Relaxed crystal structures

Fe5Pt3 (Cmmm), relaxed in r2SCAN:
{"group": "Cmmm", "cell": {"a": 7.597, "b": 7.423, "c": 3.85}, "sites": [["Fe", "2a", 0, 0, 0], ["Fe", "4e", 0.25, 0.25, 0], ["Fe", "4h", 0.2601, 0, 0.5], ["Pt", "2b", 0.5, 0, 0], ["Pt", "4j", 0, 0.2362, 0.5]]}

Fe4Pt5Zn (P4/mmm), relaxed in r2SCAN:
{"group": "P4/mmm", "cell": {"a": 2.756, "c": 18.362}, "sites": [["Fe", "2g", 0, 0, 0.1004], ["Fe", "2g", 0, 0, 0.301], ["Pt", "1c", 0.5, 0.5, 0], ["Pt", "2h", 0.5, 0.5, 0.2008], ["Pt", "2h", 0.5, 0.5, 0.4003], ["Zn", "1b", 0, 0, 0.5]]}

Fe4Pt5Zn (C2/m), relaxed in r2SCAN:
{"group": "C2/m", "cell": {"a": 19.67, "b": 3.908, "c": 5.377, "beta": 137.34}, "sites": [["Zn", "2a", 0, 0, 0], ["Fe", "4i", 0.2026, 0, -0.0103], ["Fe", "4i", 0.3941, 0, 0.003], ["Pt", "2c", 0, 0, 0.5], ["Pt", "4i", 0.1987, 0, 0.4878], ["Pt", "4i", 0.4043, 0, 0.5239]]}

Fe2Pt3Al (C2/m), relaxed in r2SCAN:
{"group": "C2/m", "cell": {"a": 11.867, "b": 3.89, "c": 5.377, "beta": 137.27}, "sites": [["Al", "2a", 0, 0, 0], ["Fe", "4i", 0.3222, 0, -0.0013], ["Pt", "2c", 0, 0, 0.5], ["Pt", "4i", 0.3442, 0, 0.5329]]}

Fe3Pt4Cu (P4/mmm), relaxed in r2SCAN:
{"group": "P4/mmm", "cell": {"a": 2.745, "c": 14.645}, "sites": [["Fe", "1a", 0, 0, 0], ["Fe", "2g", 0, 0, 0.253], ["Pt", "2h", 0.5, 0.5, 0.1261], ["Pt", "2h", 0.5, 0.5, 0.3762], ["Cu", "1b", 0, 0, 0.5]]}

Fe3Pt4Ga (Pmmm), relaxed in r2SCAN:
{"group": "Pmmm", "cell": {"a": 3.683, "b": 3.926, "c": 7.817}, "sites": [["Fe", "1a", 0, 0, 0], ["Fe", "2r", 0, 0.5, 0.2393], ["Pt", "1f", 0.5, 0.5, 0], ["Pt", "1h", 0.5, 0.5, 0.5], ["Pt", "2s", 0.5, 0, 0.2482], ["Ga", "1c", 0, 0, 0.5]]}

Fe3Pt4Al (P4/mmm), relaxed in r2SCAN:
{"group": "P4/mmm", "cell": {"a": 3.925, "c": 7.291}, "sites": [["Al", "1a", 0, 0, 0], ["Fe", "1c", 0.5, 0.5, 0], ["Fe", "1b", 0, 0, 0.5], ["Fe", "1d", 0.5, 0.5, 0.5], ["Pt", "4i", 0, 0.5, 0.2437]]}

Fe3Pt4Cu (P4/mmm), relaxed in r2SCAN:
{"group": "P4/mmm", "cell": {"a": 3.898, "c": 7.278}, "sites": [["Cu", "1a", 0, 0, 0], ["Fe", "1c", 0.5, 0.5, 0], ["Fe", "1b", 0, 0, 0.5], ["Fe", "1d", 0.5, 0.5, 0.5], ["Pt", "4i", 0, 0.5, 0.2472]]}
